Relaxed surfaces of SnMgRhLi (F-43m)

Miller indices refer to the conventional cell with roughly a = 6.3 Å. A slab's termination, or an adsorbate's site, needn't be the most stable one. Unless it was free, the lattice is the bulk crystal's, which may come from another functional.

A (111) slab (2 Li, 2 Mg, 2 Rh and 2 Sn atoms), relaxed in RPBE with the first 4 atoms held:
8
Lattice="4.5836 0 0 -2.2918 3.9695 0 0 0 20.8893" pbc="T T F"
Mg 0 2.646 5.985
Rh 2.292 1.323 7.011
Sn 0 0 7.791
Li 0 2.646 8.727
Mg 2.292 1.323 9.71
Rh 0 0 10.702
Sn 0 2.646 11.499
Li 2.292 1.323 12.528

A (111) slab with H added as an adsorbate (1 H, 6 Li, 6 Mg, 6 Rh and 6 Sn atoms), relaxed in RPBE with the first 12 atoms held:
25
Lattice="0 7.9389 0 -6.8753 3.9695 0 0 0 20.8893" pbc="T T F"
Li -2.292 1.323 5.906
Li -4.584 5.293 5.906
Li 0 5.293 5.906
Sn -4.584 2.646 6.928
Sn 0 2.646 6.928
Sn -2.292 6.616 6.928
Rh 0 0 7.791
Rh -2.292 3.969 7.791
Rh -4.584 7.939 7.791
Mg -2.292 1.323 8.727
Mg -4.584 5.293 8.727
Mg 0 5.293 8.727
Li -6.853 6.629 9.738
Li -2.295 6.623 9.738
Li -4.579 10.579 9.738
Sn -6.873 3.972 10.668
Sn -2.288 3.971 10.668
Sn -4.575 7.944 10.687
Rh -4.58 5.3 11.385
Rh -6.868 9.261 11.385
Rh -2.314 9.249 11.6
Mg -0.059 2.612 12.504
Mg -4.56 2.655 12.518
Mg -2.273 6.632 12.518
H -1.777 1.62 13.179

A (111) slab with H added as an adsorbate (1 H, 6 Li, 6 Mg, 6 Rh and 6 Sn atoms), relaxed in RPBE with the first 12 atoms held:
25
Lattice="0 7.9389 0 -6.8753 3.9695 0 0 0 20.8893" pbc="T T F"
Mg -4.584 2.646 5.985
Mg 0 2.646 5.985
Mg -2.292 6.616 5.985
Rh -2.292 1.323 7.011
Rh -4.584 5.293 7.011
Rh 0 5.293 7.011
Sn 0 0 7.791
Sn -2.292 3.969 7.791
Sn -4.584 7.939 7.791
Li -4.584 2.646 8.727
Li 0 2.646 8.727
Li -2.292 6.616 8.727
Mg -2.291 1.392 9.752
Mg -4.523 5.258 9.751
Mg -0.059 5.257 9.752
Rh 0.001 -0.001 10.622
Rh -4.583 7.939 10.622
Rh -2.288 3.967 11.242
Sn -6.785 6.564 11.54
Sn -2.291 6.715 11.539
Sn -4.67 10.535 11.539
Li -2.291 1.436 12.611
Li -4.484 5.235 12.612
Li -0.097 5.235 12.611
H -2.276 3.96 12.842
